Relaxed structures from a DFT study of an adlayer of EtCp on Ir(211)

They can include metastable forms and reference structures, such as a clean host or a free molecule. Learned potentials proposed many of the starting structures, and made any amorphous part.

A slab (C7H9Ir120), relaxed in rev-vdW-DF2 with the first 60 atoms held:
136
Lattice="13.643 0 0 -2.7286 13.3674 0 0 0 30" pbc="T T F"
Ir 6.822 0 6
Ir -0.273 1.337 6
Ir 6.276 2.674 6
Ir -0.819 4.01 6
Ir 5.73 5.347 6
Ir -1.364 6.684 6
Ir 5.184 8.02 6
Ir -1.91 9.357 6
Ir 4.639 10.694 6
Ir -2.456 12.031 6
Ir 2.183 0.446 6.788
Ir 8.732 1.782 6.788
Ir 1.637 3.119 6.788
Ir 8.186 4.456 6.788
Ir 1.091 5.792 6.788
Ir 7.64 7.129 6.788
Ir 0.546 8.466 6.788
Ir 7.094 9.803 6.788
Ir 0 11.139 6.788
Ir 6.549 12.476 6.788
Ir 11.187 0.891 7.575
Ir 4.093 2.228 7.575
Ir 10.642 3.565 7.575
Ir 3.547 4.901 7.575
Ir 10.096 6.238 7.575
Ir 3.002 7.575 7.575
Ir 9.55 8.912 7.575
Ir 2.456 10.248 7.575
Ir 9.004 11.585 7.575
Ir 1.91 12.922 7.575
Ir 0 0 8.363
Ir 6.549 1.337 8.363
Ir -0.546 2.674 8.363
Ir 6.003 4.01 8.363
Ir -1.091 5.347 8.363
Ir 5.457 6.684 8.363
Ir -1.637 8.02 8.363
Ir 4.912 9.357 8.363
Ir -2.183 10.694 8.363
Ir 4.366 12.031 8.363
Ir 9.004 0.446 9.151
Ir 1.91 1.782 9.151
Ir 8.459 3.119 9.151
Ir 1.364 4.456 9.151
Ir 7.913 5.792 9.151
Ir 0.819 7.129 9.151
Ir 7.367 8.466 9.151
Ir 0.273 9.803 9.151
Ir 6.822 11.139 9.151
Ir -0.273 12.476 9.151
Ir 4.366 0.891 9.938
Ir 10.914 2.228 9.938
Ir 3.82 3.565 9.938
Ir 10.369 4.901 9.938
Ir 3.274 6.238 9.938
Ir 9.823 7.575 9.938
Ir 2.729 8.912 9.938
Ir 9.277 10.248 9.938
Ir 2.183 11.585 9.938
Ir 8.732 12.922 9.938
Ir 13.346 1.333 10.722
Ir 6.247 2.668 10.724
Ir 12.801 4.004 10.721
Ir 5.699 5.347 10.717
Ir 12.253 6.68 10.72
Ir 5.156 8.016 10.721
Ir 11.709 9.351 10.72
Ir 4.612 10.689 10.72
Ir 11.163 12.028 10.72
Ir 4.066 13.357 10.716
Ir 2.154 0.442 11.456
Ir 8.697 1.776 11.458
Ir 1.609 3.112 11.455
Ir 8.147 4.447 11.46
Ir 1.06 5.783 11.454
Ir 7.602 7.122 11.455
Ir 0.511 8.459 11.453
Ir 7.056 9.795 11.455
Ir -0.033 11.137 11.455
Ir 6.513 12.469 11.455
Ir 11.19 0.892 12.26
Ir 4.096 2.23 12.302
Ir 10.645 3.566 12.259
Ir 3.552 4.879 12.291
Ir 10.099 6.239 12.259
Ir 3.007 7.566 12.261
Ir 9.554 8.914 12.26
Ir 2.457 10.26 12.261
Ir 9.009 11.586 12.259
Ir 1.907 12.945 12.29
Ir 6.549 1.33 13.103
Ir 13.086 2.678 13.148
Ir 5.998 4.019 13.102
Ir 12.545 5.346 13.142
Ir 5.454 6.682 13.145
Ir 11.997 8.02 13.144
Ir 4.904 9.357 13.139
Ir 11.454 10.696 13.142
Ir 4.362 12.033 13.145
Ir 10.907 13.363 13.148
Ir 8.989 0.44 13.783
Ir 1.854 1.771 13.757
Ir 8.438 3.113 13.796
Ir 1.34 4.46 13.779
Ir 7.897 5.794 13.783
Ir 0.788 7.13 13.777
Ir 7.347 8.462 13.782
Ir 0.245 9.793 13.778
Ir 6.8 11.137 13.781
Ir -0.292 12.465 13.78
Ir 10.816 2.206 14.504
Ir 10.271 4.885 14.503
Ir 3.157 6.252 14.502
Ir 9.722 7.557 14.502
Ir 2.619 8.891 14.497
Ir 9.174 10.228 14.501
Ir 2.083 11.53 14.502
Ir 8.63 12.9 14.503
Ir 4.307 0.86 14.592
Ir 3.735 3.574 14.602
H 7.41 2.879 15.738
C 3.559 1.339 16.568
C 5.005 1.265 16.63
C 3.195 2.786 16.569
H 6.835 5.136 16.642
C 5.529 2.615 16.664
C 4.424 3.542 16.676
C 6.952 2.967 16.783
H 2.226 3.142 16.917
H 5.584 0.411 16.981
H 2.887 0.574 16.956
H 4.509 4.563 17.046
H 7.486 2.18 17.342
C 7.254 4.364 17.308
H 8.34 4.526 17.349
H 6.843 4.513 18.318

A slab (C7H9Ir120), relaxed in rev-vdW-DF2 with the first 60 atoms held:
136
Lattice="13.643 0 0 -2.7286 13.3674 0 0 0 30" pbc="T T F"
Ir 6.822 0 6
Ir -0.273 1.337 6
Ir 6.276 2.674 6
Ir -0.819 4.01 6
Ir 5.73 5.347 6
Ir -1.364 6.684 6
Ir 5.184 8.02 6
Ir -1.91 9.357 6
Ir 4.639 10.694 6
Ir -2.456 12.031 6
Ir 2.183 0.446 6.788
Ir 8.732 1.782 6.788
Ir 1.637 3.119 6.788
Ir 8.186 4.456 6.788
Ir 1.091 5.792 6.788
Ir 7.64 7.129 6.788
Ir 0.546 8.466 6.788
Ir 7.094 9.803 6.788
Ir 0 11.139 6.788
Ir 6.549 12.476 6.788
Ir 11.187 0.891 7.575
Ir 4.093 2.228 7.575
Ir 10.642 3.565 7.575
Ir 3.547 4.901 7.575
Ir 10.096 6.238 7.575
Ir 3.002 7.575 7.575
Ir 9.55 8.912 7.575
Ir 2.456 10.248 7.575
Ir 9.004 11.585 7.575
Ir 1.91 12.922 7.575
Ir 0 0 8.363
Ir 6.549 1.337 8.363
Ir -0.546 2.674 8.363
Ir 6.003 4.01 8.363
Ir -1.091 5.347 8.363
Ir 5.457 6.684 8.363
Ir -1.637 8.02 8.363
Ir 4.912 9.357 8.363
Ir -2.183 10.694 8.363
Ir 4.366 12.031 8.363
Ir 9.004 0.446 9.151
Ir 1.91 1.782 9.151
Ir 8.459 3.119 9.151
Ir 1.364 4.456 9.151
Ir 7.913 5.792 9.151
Ir 0.819 7.129 9.151
Ir 7.367 8.466 9.151
Ir 0.273 9.803 9.151
Ir 6.822 11.139 9.151
Ir -0.273 12.476 9.151
Ir 4.366 0.891 9.938
Ir 10.914 2.228 9.938
Ir 3.82 3.565 9.938
Ir 10.369 4.901 9.938
Ir 3.274 6.238 9.938
Ir 9.823 7.575 9.938
Ir 2.729 8.912 9.938
Ir 9.277 10.248 9.938
Ir 2.183 11.585 9.938
Ir 8.732 12.922 9.938
Ir 13.351 1.333 10.723
Ir 6.249 2.669 10.728
Ir 12.802 4 10.725
Ir 5.703 5.341 10.725
Ir 12.254 6.679 10.718
Ir 5.158 8.015 10.721
Ir 11.708 9.352 10.719
Ir 4.612 10.69 10.72
Ir 11.163 12.032 10.725
Ir 4.067 13.363 10.723
Ir 0.511 8.459 11.449
Ir 2.152 0.451 11.479
Ir 8.7 1.776 11.451
Ir 1.611 3.103 11.479
Ir 8.154 4.449 11.451
Ir 1.06 5.777 11.455
Ir 7.599 7.121 11.455
Ir 7.056 9.796 11.456
Ir -0.035 11.142 11.455
Ir 6.512 12.47 11.454
Ir 11.192 0.893 12.263
Ir 4.095 2.229 12.289
Ir 10.645 3.567 12.263
Ir 3.561 4.88 12.287
Ir 10.096 6.239 12.259
Ir 3.007 7.566 12.256
Ir 9.55 8.912 12.258
Ir 2.457 10.26 12.256
Ir 9.007 11.585 12.26
Ir 1.915 12.945 12.286
Ir 13.631 -0.001 13.143
Ir 6.552 1.343 13.134
Ir 13.086 2.672 13.142
Ir 6.01 4.008 13.141
Ir 12.534 5.351 13.139
Ir 5.452 6.679 13.144
Ir 11.991 8.019 13.142
Ir 4.903 9.357 13.142
Ir 11.443 10.686 13.141
Ir 4.36 12.037 13.146
Ir 8.988 0.441 13.782
Ir 8.445 3.119 13.78
Ir 1.32 4.49 13.763
Ir 7.894 5.789 13.782
Ir 0.782 7.132 13.774
Ir 7.343 8.463 13.78
Ir 0.24 9.787 13.774
Ir 6.8 11.135 13.782
Ir -0.3 12.429 13.763
Ir 1.852 1.772 13.895
Ir 10.812 2.208 14.507
Ir 10.268 4.883 14.505
Ir 3.159 6.264 14.497
Ir 9.717 7.555 14.503
Ir 2.62 8.891 14.495
Ir 9.172 10.227 14.502
Ir 2.088 11.519 14.498
Ir 8.627 12.9 14.505
Ir 4.276 0.834 14.561
Ir 3.721 3.583 14.562
C 2.023 1.807 16.078
H 7.155 1.177 16.164
C 3.114 0.823 16.379
C 2.646 3.138 16.378
H 1.016 1.603 16.46
C 4.345 1.51 16.689
C 4.048 2.961 16.657
H 2.053 3.981 16.735
H 0.161 13.183 16.735
C 6.857 1.485 17.177
H 6.889 2.585 17.209
H 4.675 3.689 17.174
H 2.73 13.213 17.426
C 5.468 0.945 17.517
H 7.605 1.103 17.886
H 5.234 1.176 18.575

A slab (C7H9Ir120), relaxed in rev-vdW-DF2 with the first 60 atoms held:
136
Lattice="13.643 0 0 -2.7286 13.3674 0 0 0 30" pbc="T T F"
Ir 6.822 0 6
Ir -0.273 1.337 6
Ir 6.276 2.674 6
Ir -0.819 4.01 6
Ir 5.73 5.347 6
Ir -1.364 6.684 6
Ir 5.184 8.02 6
Ir -1.91 9.357 6
Ir 4.639 10.694 6
Ir -2.456 12.031 6
Ir 2.183 0.446 6.788
Ir 8.732 1.782 6.788
Ir 1.637 3.119 6.788
Ir 8.186 4.456 6.788
Ir 1.091 5.792 6.788
Ir 7.64 7.129 6.788
Ir 0.546 8.466 6.788
Ir 7.094 9.803 6.788
Ir 0 11.139 6.788
Ir 6.549 12.476 6.788
Ir 11.187 0.891 7.575
Ir 4.093 2.228 7.575
Ir 10.642 3.565 7.575
Ir 3.547 4.901 7.575
Ir 10.096 6.238 7.575
Ir 3.002 7.575 7.575
Ir 9.55 8.912 7.575
Ir 2.456 10.248 7.575
Ir 9.004 11.585 7.575
Ir 1.91 12.922 7.575
Ir 0 0 8.363
Ir 6.549 1.337 8.363
Ir -0.546 2.674 8.363
Ir 6.003 4.01 8.363
Ir -1.091 5.347 8.363
Ir 5.457 6.684 8.363
Ir -1.637 8.02 8.363
Ir 4.912 9.357 8.363
Ir -2.183 10.694 8.363
Ir 4.366 12.031 8.363
Ir 9.004 0.446 9.151
Ir 1.91 1.782 9.151
Ir 8.459 3.119 9.151
Ir 1.364 4.456 9.151
Ir 7.913 5.792 9.151
Ir 0.819 7.129 9.151
Ir 7.367 8.466 9.151
Ir 0.273 9.803 9.151
Ir 6.822 11.139 9.151
Ir -0.273 12.476 9.151
Ir 4.366 0.891 9.938
Ir 10.914 2.228 9.938
Ir 3.82 3.565 9.938
Ir 10.369 4.901 9.938
Ir 3.274 6.238 9.938
Ir 9.823 7.575 9.938
Ir 2.729 8.912 9.938
Ir 9.277 10.248 9.938
Ir 2.183 11.585 9.938
Ir 8.732 12.922 9.938
Ir 13.346 1.33 10.72
Ir 6.246 2.671 10.722
Ir 12.799 4.006 10.721
Ir 5.702 5.342 10.722
Ir 12.255 6.678 10.72
Ir 5.157 8.015 10.72
Ir 11.708 9.354 10.72
Ir 4.61 10.685 10.722
Ir 11.163 12.026 10.722
Ir 4.064 13.362 10.723
Ir 2.156 0.441 11.455
Ir 8.696 1.775 11.453
Ir 1.605 3.109 11.454
Ir 8.146 4.448 11.456
Ir 1.056 5.785 11.453
Ir 7.601 7.121 11.456
Ir 0.512 8.463 11.454
Ir 7.057 9.795 11.456
Ir -0.029 11.133 11.456
Ir 6.513 12.469 11.457
Ir 11.193 0.892 12.26
Ir 4.099 2.207 12.296
Ir 10.645 3.565 12.26
Ir 3.552 4.889 12.261
Ir 10.1 6.24 12.26
Ir 3 7.587 12.26
Ir 9.553 8.912 12.259
Ir 2.451 10.278 12.303
Ir 9.008 11.586 12.26
Ir 1.909 12.921 12.285
Ir 6.553 1.341 13.117
Ir 13.085 2.673 13.138
Ir 5.998 4.01 13.146
Ir 12.54 5.344 13.146
Ir 5.448 6.682 13.14
Ir 11.993 8.015 13.138
Ir 4.909 9.357 13.146
Ir 11.452 10.687 13.149
Ir 4.37 12.031 13.116
Ir 13.637 0.001 13.151
Ir 8.991 0.443 13.781
Ir 1.877 1.788 13.782
Ir 8.44 3.115 13.781
Ir 1.333 4.452 13.778
Ir 7.891 5.789 13.782
Ir 0.787 7.117 13.777
Ir 7.344 8.462 13.782
Ir 0.248 9.783 13.779
Ir 6.805 11.135 13.782
Ir -0.332 12.464 13.753
Ir 10.811 2.208 14.504
Ir 3.702 3.577 14.505
Ir 10.264 4.881 14.503
Ir 3.164 6.214 14.497
Ir 9.717 7.555 14.502
Ir 2.628 8.843 14.501
Ir 9.175 10.226 14.503
Ir 8.63 12.9 14.505
Ir 4.306 0.883 14.568
Ir 2.144 11.556 14.597
C 3.172 12.444 16.343
C 5.416 0.482 16.375
H -0.428 9.908 16.373
H 4.227 12.181 16.405
H -1.189 12.344 16.453
H 6.075 1.317 16.619
C 3.996 0.425 16.667
C 2.088 11.587 16.776
C 0.901 12.381 16.825
H 3.411 1.213 17.141
H 2.182 10.58 17.179
C -0.472 11.927 17.189
C -0.666 10.422 17.322
H -1.713 10.19 17.563
H -0.029 9.993 18.11
H -0.731 12.435 18.139

A slab (C7H9Ir120), relaxed in rev-vdW-DF2 with the first 60 atoms held:
136
Lattice="13.643 0 0 -2.7286 13.3674 0 0 0 30" pbc="T T F"
Ir 6.822 0 6
Ir -0.273 1.337 6
Ir 6.276 2.674 6
Ir -0.819 4.01 6
Ir 5.73 5.347 6
Ir -1.364 6.684 6
Ir 5.184 8.02 6
Ir -1.91 9.357 6
Ir 4.639 10.694 6
Ir -2.456 12.031 6
Ir 2.183 0.446 6.788
Ir 8.732 1.782 6.788
Ir 1.637 3.119 6.788
Ir 8.186 4.456 6.788
Ir 1.091 5.792 6.788
Ir 7.64 7.129 6.788
Ir 0.546 8.466 6.788
Ir 7.094 9.803 6.788
Ir 0 11.139 6.788
Ir 6.549 12.476 6.788
Ir 11.187 0.891 7.575
Ir 4.093 2.228 7.575
Ir 10.642 3.565 7.575
Ir 3.547 4.901 7.575
Ir 10.096 6.238 7.575
Ir 3.002 7.575 7.575
Ir 9.55 8.912 7.575
Ir 2.456 10.248 7.575
Ir 9.004 11.585 7.575
Ir 1.91 12.922 7.575
Ir 0 0 8.363
Ir 6.549 1.337 8.363
Ir -0.546 2.674 8.363
Ir 6.003 4.01 8.363
Ir -1.091 5.347 8.363
Ir 5.457 6.684 8.363
Ir -1.637 8.02 8.363
Ir 4.912 9.357 8.363
Ir -2.183 10.694 8.363
Ir 4.366 12.031 8.363
Ir 9.004 0.446 9.151
Ir 1.91 1.782 9.151
Ir 8.459 3.119 9.151
Ir 1.364 4.456 9.151
Ir 7.913 5.792 9.151
Ir 0.819 7.129 9.151
Ir 7.367 8.466 9.151
Ir 0.273 9.803 9.151
Ir 6.822 11.139 9.151
Ir -0.273 12.476 9.151
Ir 4.366 0.891 9.938
Ir 10.914 2.228 9.938
Ir 3.82 3.565 9.938
Ir 10.369 4.901 9.938
Ir 3.274 6.238 9.938
Ir 9.823 7.575 9.938
Ir 2.729 8.912 9.938
Ir 9.277 10.248 9.938
Ir 2.183 11.585 9.938
Ir 8.732 12.922 9.938
Ir 13.343 1.332 10.721
Ir 6.251 2.668 10.719
Ir 12.798 4.007 10.72
Ir 5.706 5.348 10.725
Ir 12.253 6.679 10.724
Ir 5.165 8.017 10.724
Ir 11.706 9.352 10.729
Ir 4.616 10.684 10.725
Ir 11.161 12.025 10.725
Ir 4.068 13.363 10.718
Ir 8.697 1.775 11.448
Ir 2.143 0.437 11.455
Ir 1.599 3.112 11.456
Ir 8.151 4.458 11.455
Ir 1.055 5.787 11.455
Ir 7.609 7.135 11.48
Ir 0.515 8.46 11.452
Ir 7.068 9.786 11.48
Ir -0.031 11.132 11.452
Ir 6.517 12.46 11.455
Ir 11.192 0.882 12.256
Ir 4.093 2.228 12.258
Ir 10.643 3.575 12.255
Ir 3.55 4.902 12.26
Ir 10.101 6.261 12.284
Ir 3.006 7.576 12.264
Ir 9.551 8.913 12.285
Ir 2.459 10.25 12.264
Ir 9.017 11.565 12.285
Ir 1.91 12.923 12.259
Ir 6.534 1.335 13.142
Ir 13.089 2.673 13.142
Ir 5.986 4.002 13.141
Ir 12.546 5.353 13.146
Ir 5.445 6.683 13.144
Ir -1.632 8.027 13.139
Ir 4.901 9.354 13.144
Ir -2.176 10.692 13.14
Ir 4.348 12.034 13.139
Ir 10.909 13.363 13.144
Ir 8.967 0.448 13.774
Ir 1.886 1.779 13.78
Ir 8.425 3.102 13.774
Ir 1.342 4.451 13.781
Ir 7.885 5.746 13.763
Ir 0.8 7.126 13.784
Ir 0.258 9.8 13.782
Ir 6.777 11.172 13.764
Ir -0.292 12.473 13.781
Ir 7.31 8.453 13.905
Ir 4.259 0.872 14.503
Ir 10.805 2.207 14.494
Ir 3.714 3.543 14.502
Ir 10.273 4.834 14.495
Ir 3.168 6.216 14.506
Ir 2.625 8.891 14.508
Ir 2.081 11.567 14.505
Ir 8.616 12.947 14.496
Ir 9.738 7.52 14.55
Ir 9.18 10.269 14.556
C 7.516 8.485 16.095
C 8.618 7.508 16.389
C 8.131 9.821 16.387
H 6.513 8.274 16.486
C 9.538 9.656 16.643
C 9.851 8.21 16.662
H 7.534 10.66 16.747
H 8.406 6.501 16.753
H 11.954 8.157 17.045
H 10.172 10.39 17.144
H 11.15 6.59 17.179
C 11.037 7.662 17.409
C 10.894 7.863 18.925
H 10.816 8.929 19.183
H 9.996 7.355 19.307
H 11.768 7.451 19.449

A slab (C7H9Ir120), relaxed in rev-vdW-DF2 with the first 60 atoms held:
136
Lattice="13.643 0 0 -2.7286 13.3674 0 0 0 30" pbc="T T F"
Ir 6.822 0 6
Ir -0.273 1.337 6
Ir 6.276 2.674 6
Ir -0.819 4.01 6
Ir 5.73 5.347 6
Ir -1.364 6.684 6
Ir 5.184 8.02 6
Ir -1.91 9.357 6
Ir 4.639 10.694 6
Ir -2.456 12.031 6
Ir 2.183 0.446 6.788
Ir 8.732 1.782 6.788
Ir 1.637 3.119 6.788
Ir 8.186 4.456 6.788
Ir 1.091 5.792 6.788
Ir 7.64 7.129 6.788
Ir 0.546 8.466 6.788
Ir 7.094 9.803 6.788
Ir 0 11.139 6.788
Ir 6.549 12.476 6.788
Ir 11.187 0.891 7.575
Ir 4.093 2.228 7.575
Ir 10.642 3.565 7.575
Ir 3.547 4.901 7.575
Ir 10.096 6.238 7.575
Ir 3.002 7.575 7.575
Ir 9.55 8.912 7.575
Ir 2.456 10.248 7.575
Ir 9.004 11.585 7.575
Ir 1.91 12.922 7.575
Ir 0 0 8.363
Ir 6.549 1.337 8.363
Ir -0.546 2.674 8.363
Ir 6.003 4.01 8.363
Ir -1.091 5.347 8.363
Ir 5.457 6.684 8.363
Ir -1.637 8.02 8.363
Ir 4.912 9.357 8.363
Ir -2.183 10.694 8.363
Ir 4.366 12.031 8.363
Ir 9.004 0.446 9.151
Ir 1.91 1.782 9.151
Ir 8.459 3.119 9.151
Ir 1.364 4.456 9.151
Ir 7.913 5.792 9.151
Ir 0.819 7.129 9.151
Ir 7.367 8.466 9.151
Ir 0.273 9.803 9.151
Ir 6.822 11.139 9.151
Ir -0.273 12.476 9.151
Ir 4.366 0.891 9.938
Ir 10.914 2.228 9.938
Ir 3.82 3.565 9.938
Ir 10.369 4.901 9.938
Ir 3.274 6.238 9.938
Ir 9.823 7.575 9.938
Ir 2.729 8.912 9.938
Ir 9.277 10.248 9.938
Ir 2.183 11.585 9.938
Ir 8.732 12.922 9.938
Ir 13.343 1.331 10.73
Ir 6.254 2.663 10.725
Ir 12.798 4.004 10.725
Ir 5.705 5.343 10.718
Ir 12.252 6.678 10.721
Ir 5.159 8.016 10.719
Ir 11.706 9.353 10.72
Ir 4.614 10.695 10.725
Ir 11.162 12.026 10.724
Ir 4.074 13.364 10.723
Ir 7.605 7.123 11.447
Ir 2.153 0.439 11.451
Ir 8.705 1.765 11.479
Ir 1.605 3.111 11.452
Ir 8.154 4.441 11.454
Ir 1.051 5.784 11.455
Ir 0.507 8.459 11.456
Ir 7.059 9.806 11.455
Ir -0.037 11.133 11.455
Ir 6.517 12.482 11.479
Ir 11.187 0.891 12.286
Ir 4.096 2.23 12.264
Ir 10.657 3.543 12.286
Ir 3.547 4.902 12.259
Ir 10.101 6.227 12.257
Ir 3.001 7.575 12.258
Ir 9.551 8.922 12.256
Ir 2.458 10.249 12.26
Ir 9.008 11.609 12.284
Ir 1.914 12.923 12.264
Ir 0.006 0.007 13.14
Ir 6.537 1.333 13.142
Ir -0.54 2.672 13.141
Ir 5.984 4.015 13.139
Ir 12.547 5.342 13.144
Ir 5.443 6.682 13.142
Ir 11.998 8.02 13.142
Ir 4.896 9.35 13.141
Ir 11.455 10.7 13.144
Ir 4.354 12.03 13.144
Ir 1.895 1.78 13.782
Ir 8.413 3.15 13.758
Ir 1.345 4.453 13.782
Ir 7.877 5.796 13.772
Ir 0.795 7.126 13.78
Ir 7.335 8.45 13.774
Ir 0.251 9.798 13.781
Ir 6.795 11.094 13.762
Ir -0.291 12.473 13.783
Ir 8.948 0.436 13.904
Ir 4.263 0.871 14.508
Ir 3.719 3.546 14.505
Ir 10.255 4.927 14.497
Ir 3.169 6.219 14.503
Ir 9.714 7.554 14.494
Ir 2.623 8.89 14.502
Ir 9.182 10.181 14.495
Ir 2.077 11.563 14.506
Ir 10.807 2.248 14.566
Ir 8.652 12.865 14.555
C 9.152 0.472 16.092
C 9.753 1.818 16.413
C 7.517 12.855 16.385
H 8.147 0.255 16.475
H 7.991 3.047 16.462
C 11.47 0.198 16.65
C 11.168 1.639 16.653
H 7.301 11.848 16.743
H 9.458 3.856 17.028
C 8.914 2.894 17.055
H 9.617 13.147 17.148
H 11.801 2.368 17.162
H 7.976 1.6 18.549
C 8.551 2.536 18.502
H 7.938 3.331 18.951
H 9.455 2.412 19.116

A slab (C14H18Ir120), relaxed in rev-vdW-DF2 with the first 60 atoms held:
152
Lattice="13.643 0 0 -2.7286 13.3674 0 0 0 30" pbc="T T F"
Ir 6.822 0 6
Ir -0.273 1.337 6
Ir 6.276 2.674 6
Ir -0.819 4.01 6
Ir 5.73 5.347 6
Ir -1.364 6.684 6
Ir 5.184 8.02 6
Ir -1.91 9.357 6
Ir 4.639 10.694 6
Ir -2.456 12.031 6
Ir 2.183 0.446 6.788
Ir 8.732 1.782 6.788
Ir 1.637 3.119 6.788
Ir 8.186 4.456 6.788
Ir 1.091 5.792 6.788
Ir 7.64 7.129 6.788
Ir 0.546 8.466 6.788
Ir 7.094 9.803 6.788
Ir 0 11.139 6.788
Ir 6.549 12.476 6.788
Ir 11.187 0.891 7.575
Ir 4.093 2.228 7.575
Ir 10.642 3.565 7.575
Ir 3.547 4.901 7.575
Ir 10.096 6.238 7.575
Ir 3.002 7.575 7.575
Ir 9.55 8.912 7.575
Ir 2.456 10.248 7.575
Ir 9.004 11.585 7.575
Ir 1.91 12.922 7.575
Ir 0 0 8.363
Ir 6.549 1.337 8.363
Ir -0.546 2.674 8.363
Ir 6.003 4.01 8.363
Ir -1.091 5.347 8.363
Ir 5.457 6.684 8.363
Ir -1.637 8.02 8.363
Ir 4.912 9.357 8.363
Ir -2.183 10.694 8.363
Ir 4.366 12.031 8.363
Ir 9.004 0.446 9.151
Ir 1.91 1.782 9.151
Ir 8.459 3.119 9.151
Ir 1.364 4.456 9.151
Ir 7.913 5.792 9.151
Ir 0.819 7.129 9.151
Ir 7.367 8.466 9.151
Ir 0.273 9.803 9.151
Ir 6.822 11.139 9.151
Ir -0.273 12.476 9.151
Ir 4.366 0.891 9.938
Ir 10.914 2.228 9.938
Ir 3.82 3.565 9.938
Ir 10.369 4.901 9.938
Ir 3.274 6.238 9.938
Ir 9.823 7.575 9.938
Ir 2.729 8.912 9.938
Ir 9.277 10.248 9.938
Ir 2.183 11.585 9.938
Ir 8.732 12.922 9.938
Ir 13.344 1.333 10.721
Ir 6.248 2.666 10.722
Ir 12.799 4.005 10.719
Ir 5.701 5.349 10.716
Ir 12.252 6.674 10.715
Ir 5.158 8.017 10.721
Ir 11.705 9.35 10.722
Ir 4.613 10.688 10.719
Ir 11.158 12.033 10.716
Ir 4.066 13.357 10.715
Ir 2.153 0.443 11.456
Ir 8.699 1.776 11.457
Ir 1.608 3.111 11.456
Ir 8.152 4.451 11.46
Ir 1.062 5.783 11.454
Ir 7.611 7.126 11.456
Ir 0.514 8.46 11.457
Ir 7.066 9.795 11.456
Ir -0.034 11.135 11.46
Ir 6.519 12.466 11.454
Ir 11.193 0.882 12.259
Ir 4.098 2.231 12.301
Ir 10.644 3.577 12.257
Ir 3.553 4.878 12.288
Ir 10.092 6.261 12.287
Ir 3.007 7.565 12.258
Ir 9.555 8.915 12.301
Ir 2.458 10.26 12.257
Ir 9.01 11.562 12.288
Ir 1.906 12.945 12.287
Ir 6.548 1.329 13.101
Ir 13.087 2.677 13.144
Ir 6 4.021 13.098
Ir -1.093 5.348 13.143
Ir 5.455 6.677 13.15
Ir 12.006 8.013 13.101
Ir 4.901 9.361 13.144
Ir -2.186 10.704 13.098
Ir 4.365 12.032 13.143
Ir 10.912 13.361 13.15
Ir 8.982 0.444 13.781
Ir 1.855 1.772 13.758
Ir 8.434 3.107 13.794
Ir 1.342 4.461 13.78
Ir 7.902 5.786 13.781
Ir 0.796 7.128 13.781
Ir 7.312 8.455 13.757
Ir 0.249 9.79 13.794
Ir 6.799 11.145 13.78
Ir -0.284 12.47 13.781
Ir 10.815 2.206 14.498
Ir 10.279 4.849 14.502
Ir 3.163 6.252 14.502
Ir 2.629 8.89 14.498
Ir 2.093 11.533 14.502
Ir 8.621 12.936 14.502
Ir 4.31 0.86 14.593
Ir 3.741 3.576 14.6
Ir 9.768 7.544 14.593
Ir 9.199 10.259 14.6
H 7.415 2.861 15.735
H -0.771 9.543 15.735
C 3.56 1.344 16.565
C 5.006 1.263 16.634
C 3.204 2.794 16.566
H 6.851 5.116 16.63
C 10.462 7.945 16.634
C 9.017 8.027 16.566
C 8.661 9.477 16.566
H -1.334 11.797 16.632
C 5.536 2.609 16.669
C 4.438 3.543 16.673
C 10.994 9.291 16.669
C 9.896 10.225 16.673
C 6.962 2.951 16.781
C -1.223 9.633 16.781
H 2.237 3.155 16.915
H 7.695 9.839 16.915
H 5.58 0.404 16.983
H 2.883 0.584 16.955
H 4.527 4.566 17.036
H 11.036 7.086 16.983
H 8.339 7.268 16.954
H 9.985 11.248 17.036
H 7.495 2.164 17.341
C 7.276 4.349 17.299
H 8.365 4.503 17.325
H -0.69 8.845 17.34
C -0.909 11.03 17.301
H 0.18 11.183 17.326
H 6.876 4.505 18.313
H -1.309 11.185 18.315
